Relaxed structures: amorphous Ti71Nb29 oxide

A learned potential made each cell by melting and quenching, and DFT then relaxed it at 0 K.

A cell of the glass, with its volume free (Nb10O71Ti23), relaxed in r2SCAN+rVV10:
104
Lattice="10.7184 0 0 0 10.7184 0 0 0 10.7184" pbc="T T T"
O 4.861 4.607 0.123
Nb 5.828 9.204 0.128
Ti 4.427 6.318 0.19
O 10.192 10.615 0.327
O 6.147 2.044 0.375
O 8.36 5.494 0.354
O 3.933 8.438 0.44
O 2.385 5.914 0.453
O 9.545 3.446 0.629
Ti 8.436 7.311 0.686
O 2.052 10.076 0.666
Ti 4.664 2.875 0.83
Nb 9.782 1.646 1.206
O 10.029 8.007 1.174
O 3.309 1.391 1.333
O 7.2 8.573 1.43
Ti 0.296 9.463 1.535
O 8.087 1.053 1.831
O 10.688 5.446 1.771
O 5.193 10.309 1.758
O 2.993 3.681 1.936
O 5.024 6.422 1.976
O 0.744 1.589 2.095
Ti 9.01 4.606 2.23
Ti 3.317 9.91 2.206
Nb 1.755 5.16 2.261
O 7.12 4.27 2.406
Ti 6.472 0.842 2.592
O 8.045 6.587 2.579
O 1.739 8.661 2.562
O 5.233 2.374 2.701
O 9.414 2.826 2.955
O 10.147 10.165 3
Nb 2.294 2.169 3.072
Nb 6.233 5.728 3.131
O 2.716 6.303 3.243
O 2.675 0.291 3.447
Ti 7.701 8.424 3.422
O 1.167 3.75 3.579
O 7.071 10.035 3.559
O 3.881 8.754 3.821
O 9.439 4.929 4.064
O 6.31 7.454 4.278
O 5.218 4.756 4.351
O 0.57 6.697 4.442
Nb 1.967 7.906 4.354
O 6.502 1.46 4.486
Ti 5.161 2.908 4.564
O 9.025 8.049 4.622
O 0.438 1.559 4.733
O 3.429 2.547 4.659
Ti 10.157 3.235 4.662
Ti 10.506 10.588 4.75
O 1.057 9.323 5.232
Ti 9.637 6.484 5.286
Ti 4.916 8.241 5.301
O 8.905 0.096 5.593
O 3.227 7.25 5.727
O 8.63 2.767 5.914
O 7.981 5.515 5.942
Ti 7.581 1.241 6.011
O 5.427 9.795 5.996
O 0.202 4.267 6.067
O 6.07 3.149 6.293
O 10.374 7.064 6.893
O 5.35 7.235 6.975
Nb 7.452 4.277 7.167
O 8.063 8.023 7.298
O 4.401 1.307 7.407
Ti 3.668 6.348 7.386
O 2.58 3.081 7.467
O 4.428 4.796 7.572
O 6.978 0.684 7.723
O 0.083 1.915 7.747
Nb 0.915 3.639 7.675
O 3.422 9.195 7.709
Ti 4.952 10.353 7.7
O 1.868 5.679 7.783
Ti 4.535 2.978 8.11
O 10.03 9.872 8.236
O 9.081 4.031 8.271
Ti 6.719 7.432 8.336
Nb 9.714 8.06 8.334
O 6.972 5.595 8.403
O 6.326 3.012 8.737
O 5.804 9.037 8.825
O 1.722 10.686 9.015
Ti 10.661 0.713 9.084
O 3.456 6.984 9.184
O 1.132 8.121 9.362
Ti 7.182 1.465 9.509
Ti 1.471 6.193 9.506
O 10.224 6.421 9.51
Nb 2.847 9.045 9.486
O 0.72 4.342 9.554
O 8.25 8.007 9.691
O 8.953 1.604 9.795
O 3.744 2.537 9.808
O 4.161 10.574 9.777
Ti 9.565 4.672 9.88
Ti 2.559 1.121 10.337
O 0.897 1.872 10.337
O 5.99 7.174 10.325
O 6.963 10.561 10.355

A cell of the glass, with its volume free (Nb8O66Ti23), relaxed in r2SCAN+rVV10:
97
Lattice="10.4496 0 0 0 10.4496 0 0 0 10.4496" pbc="T T T"
Ti 1.435 1.555 0.021
O 1.938 5.314 0.075
O 8.078 6.165 0.069
O 2.737 8.063 0.139
O 3.098 0.468 0.223
Ti 7.874 2.209 0.225
O 4.785 2.647 0.277
Ti 3.658 4.472 0.512
O 8.582 0.492 0.882
O 8.251 8.7 1.087
O 9.067 2.99 1.241
Ti 4.747 7.735 1.242
O 10.389 6.599 1.263
Ti 1.79 6.869 1.29
O 5.945 4.54 1.429
O 6.666 1.599 1.628
O 3.716 6.11 1.56
Ti 8.752 7.02 1.729
O 5.236 9.6 1.745
O 1.358 2.034 1.766
Ti 7.082 10.103 1.827
O 6.243 7.06 2.024
O 1.083 8.677 1.979
Ti 5.378 2.778 2.285
O 3.52 3.498 2.343
O 0.18 4.395 2.59
Ti 10.092 2.564 2.73
O 3.607 8.155 2.921
Ti 6.352 5.465 3.038
O 10.054 0.629 3.088
O 4.503 1.351 3.132
O 8.168 5.798 3.127
O 1.788 6.351 3.217
Ti 2.66 2.051 3.317
Ti 4.113 9.91 3.301
Nb 0.287 9.4 3.396
O 2.344 0.19 3.485
O 9.38 7.908 3.501
O 7.364 9.957 3.49
O 6.201 3.607 3.745
O 8.838 2.885 4.055
O 1.137 2.811 4.191
Nb 1.041 4.81 4.158
Ti 3.474 6.681 4.2
O 5.229 6.149 4.336
O 5.118 9.491 4.752
Ti 8.678 6.614 4.875
O 2.847 4.985 5.037
O 0.943 8.827 5.098
Ti 7.567 3.136 5.2
O 10.262 5.587 5.244
O 3.294 2.471 5.305
O 6.854 1.457 5.411
Ti 7.055 10.115 5.384
O 7.651 5.114 5.518
O 7.257 7.567 5.491
O 3.318 7.634 5.653
O 8.813 9.773 5.74
O 3.07 10.285 6.14
O 0.528 0.83 6.279
Ti 3.668 4.035 6.545
Ti 6.307 6.24 6.535
Ti 4.328 8.963 6.467
Nb 2.328 1.422 6.623
O 5.3 4.654 6.576
Nb 10.391 9.046 6.668
O 8.701 2.836 6.803
O 9.458 7.381 6.925
O 6.053 9.819 6.969
O 1.102 3.02 7.272
O 5.303 7.521 7.372
Nb 9.912 1.868 7.712
O 3.989 2.386 7.685
O 2.667 4.906 7.809
O 1.413 8.729 7.9
O 9.82 10.309 8.036
O 7.257 5.958 8.17
O 3.951 9.446 8.427
O 2.23 0.887 8.542
O 10.24 5.277 8.716
Nb 9.069 6.663 8.795
Ti 5.929 9.086 8.761
Ti 1.396 4.239 8.9
O 7.761 8.837 8.905
O 8.507 1.3 9.131
Ti 2.31 9.369 9.339
Nb 4.213 1.448 9.423
O 0.193 2.6 9.457
O 5.802 0.386 9.552
O 7.14 3.558 9.591
O 10.017 8.021 9.6
O 4.727 5.118 9.652
O 2.592 3.063 9.924
Ti 6.534 5.166 9.881
Nb 9.138 9.841 9.871
O 5.505 7.842 10.059
O 0.592 10.305 10.264

A cell of the glass, with its volume free (Nb10O69Ti22), relaxed in r2SCAN+rVV10:
101
Lattice="10.6813 0 0 0 10.6813 0 0 0 10.6813" pbc="T T T"
O 8.988 7.158 0.161
O 3.838 8.586 0.626
O 6.975 2.097 0.714
O 2.636 3.221 0.681
O 6.113 7.922 0.804
O 5.475 0.017 1.003
O 1.157 7.974 0.963
Ti 8.04 8.345 1.006
Ti 8.316 3.533 1.334
O 9.339 9.733 1.331
O 6.946 4.841 1.381
O 4.442 5.477 1.438
O 2.609 0.865 1.673
O 9.525 1.972 1.98
Ti 4.687 7.464 2.014
Ti 6.158 1.243 2.15
O 9.639 4.42 2.234
O 4.784 2.841 2.323
Nb 9.607 0.234 2.742
Ti 2.916 2.415 2.653
Nb 5.804 4.557 2.797
Nb 1.072 7.839 2.842
O 7.763 7.819 2.787
O 7.643 0.296 2.966
O 7.221 2.947 2.989
O 1.627 3.627 2.973
O 2.897 7.076 2.951
O 4.767 8.913 3.054
Ti 10.548 3.277 3.249
O 10.431 6.746 3.199
O 0.413 9.541 3.412
O 0.591 1.235 3.494
O 5.328 6.404 3.57
O 7.428 5.227 3.946
O 5.521 0.61 4.024
O 3.33 1.994 4.387
Nb 7.289 7.088 4.471
O 2.76 10.046 4.57
O 9.418 2.74 4.727
Ti 4.582 9.653 4.693
O 9.273 10.674 4.724
O 5.635 3.642 4.774
O 0.079 4.704 4.85
Ti 3.25 6.656 4.827
Ti 7.681 3.406 4.856
O 6.566 9.02 4.912
Nb 1.127 0.098 5.042
O 1.501 7.301 4.959
Nb 7.445 0.02 5.134
O 3.439 4.925 5.136
Ti 4.892 2.019 5.322
O 8.911 7.281 5.292
Ti 10.567 6.437 5.355
O 7.007 1.8 5.691
O 4.289 8.02 5.667
O 0.937 1.752 5.972
Ti 0.138 3.344 6.247
O 8.149 4.501 6.224
O 0.272 9.452 6.166
O 4.808 0.16 6.314
O 6.462 6.627 6.294
O 1.561 4.302 6.948
O 4.118 2.555 6.959
Ti 3.499 4.319 6.964
O 7.752 10.191 6.982
O 3.093 6.424 7.096
O 0.004 6.383 7.184
O 2.216 10.601 7.243
Ti 4.939 7.059 7.296
Ti 7.033 4.961 7.542
O 9.865 3.145 7.736
O 5.108 5.171 7.717
Ti 3.922 0.465 7.951
Nb 0.724 9.645 7.998
O 6.873 3.25 8.222
Ti 1.6 5.891 8.327
O 10.168 0.375 8.416
O 8.058 5.936 8.629
O 1.505 7.97 8.563
O 9.631 8.617 8.572
Ti 8.446 10.141 8.613
O 5.521 7.937 8.719
O 2.846 4.399 8.815
O 5.59 0.576 9.029
Ti 9.57 6.756 9.105
O 3.779 9.632 9.086
O 3.1 1.611 9.211
O 8.106 1.185 9.327
Ti 9.615 2.278 9.267
Ti 6.411 2.173 9.562
O 0.279 5.683 9.572
O 2.86 6.442 10.031
O 7.403 9.403 10.035
O 1.448 10.121 9.991
O 5.118 3.501 10.128
Nb 5.389 9.374 10.19
O 8.829 3.556 10.28
Ti 2.347 8.199 10.287
O 0.388 2.034 10.379
Nb 1.986 1.172 10.592
Nb 3.668 4.503 10.564

A cell of the glass, with its volume free (Nb8O66Ti23), relaxed in r2SCAN+rVV10:
97
Lattice="10.6089 0 0 0 10.6089 0 0 0 10.6089" pbc="T T T"
O 0.463 8.145 0.003
Ti 8.976 8.981 0.322
O 2.984 6.854 0.498
Nb 5.319 9.815 0.517
O 4.48 4.005 0.576
O 4.336 0.782 0.771
Ti 1.06 6.568 0.952
O 8.026 7.258 0.991
O 1.592 10.508 0.984
O 0.095 2.351 1.074
O 1.553 4.686 1.079
Nb 6.966 5.814 1.207
Ti 3.122 3.972 1.728
O 3.936 9.056 1.67
Nb 10.406 0.644 1.763
O 5.392 6.546 1.932
Ti 3.038 0.469 2.029
O 9.5 9.485 1.951
O 2.784 2.261 2.051
O 10.225 6.134 2.134
O 6.322 10.143 2.061
O 8.606 1.36 2.388
O 7.743 4.596 2.438
Ti 3.753 7.292 2.396
O 1.757 7.251 2.626
O 3.446 5.103 3.159
Nb 7.253 0.555 3.32
O 0.804 0.76 3.32
O 5.782 1.804 3.648
Nb 0.231 6.679 3.811
O 3.354 0.34 3.886
O 7.934 9.55 4.027
Ti 8.452 4.139 4.096
O 3.961 7.868 4.069
O 2.01 3.024 4.465
O 10.498 8.338 4.47
O 9.494 2.743 4.574
Ti 2.052 1.158 4.783
O 9.224 5.728 4.753
Ti 2.967 4.429 4.89
O 1.432 5.747 4.888
O 7.187 3.644 5.223
O 7.378 0.969 5.357
Ti 5.834 2.417 5.359
O 4.512 3.626 5.406
O 5.84 9.029 5.586
O 6.636 6.11 5.775
Ti 7.596 9.596 5.805
O 1.2 10.426 5.754
Nb 4.133 8.291 5.915
O 2.039 8.046 6.146
Ti 9.211 1.806 6.179
O 3.836 6.255 6.196
O 8.695 8.162 6.312
Nb 0.142 9.066 6.297
O 9.412 10.553 6.271
Ti 8.289 6.295 6.481
O 2.804 1.644 6.576
O 3.631 9.933 6.747
Ti 1.807 6.322 6.848
O 0.173 2.319 6.871
O 2.179 4.429 6.856
O 5.396 1.39 7.032
O 10.568 6.729 7.098
Ti 5.484 5.891 7.242
O 8.673 4.834 7.523
Ti 1.76 2.814 7.636
O 8.088 2.136 7.683
O 5.977 4.203 7.779
O 4.891 7.83 7.753
O 7.183 9.864 7.771
O 7.046 6.744 8.066
Nb 3.578 0.501 8.156
O 0.419 9.057 8.209
Ti 6.618 1.058 8.282
O 2.002 6.845 8.607
O 1.747 0.843 8.766
O 3.693 2.545 8.77
Ti 7.788 3.823 8.787
Ti 6.774 8.386 8.825
O 4.338 5.603 8.967
Ti 10.469 7.227 8.96
O 5.203 0.02 9.183
O 8.815 7.954 9.196
O 1.197 3.41 9.267
Ti 4.906 3.728 9.409
Ti 3.664 7.253 9.434
O 2.984 9.359 9.386
O 6.373 2.441 9.523
Ti 1.218 9.983 9.742
O 9.035 3.532 9.995
O 10.543 5.773 10.093
O 6.822 4.96 10.161
O 5.368 8.04 10.157
O 7.269 9.621 10.385
O 10.002 10.513 10.354
Ti 0.134 3.823 10.563
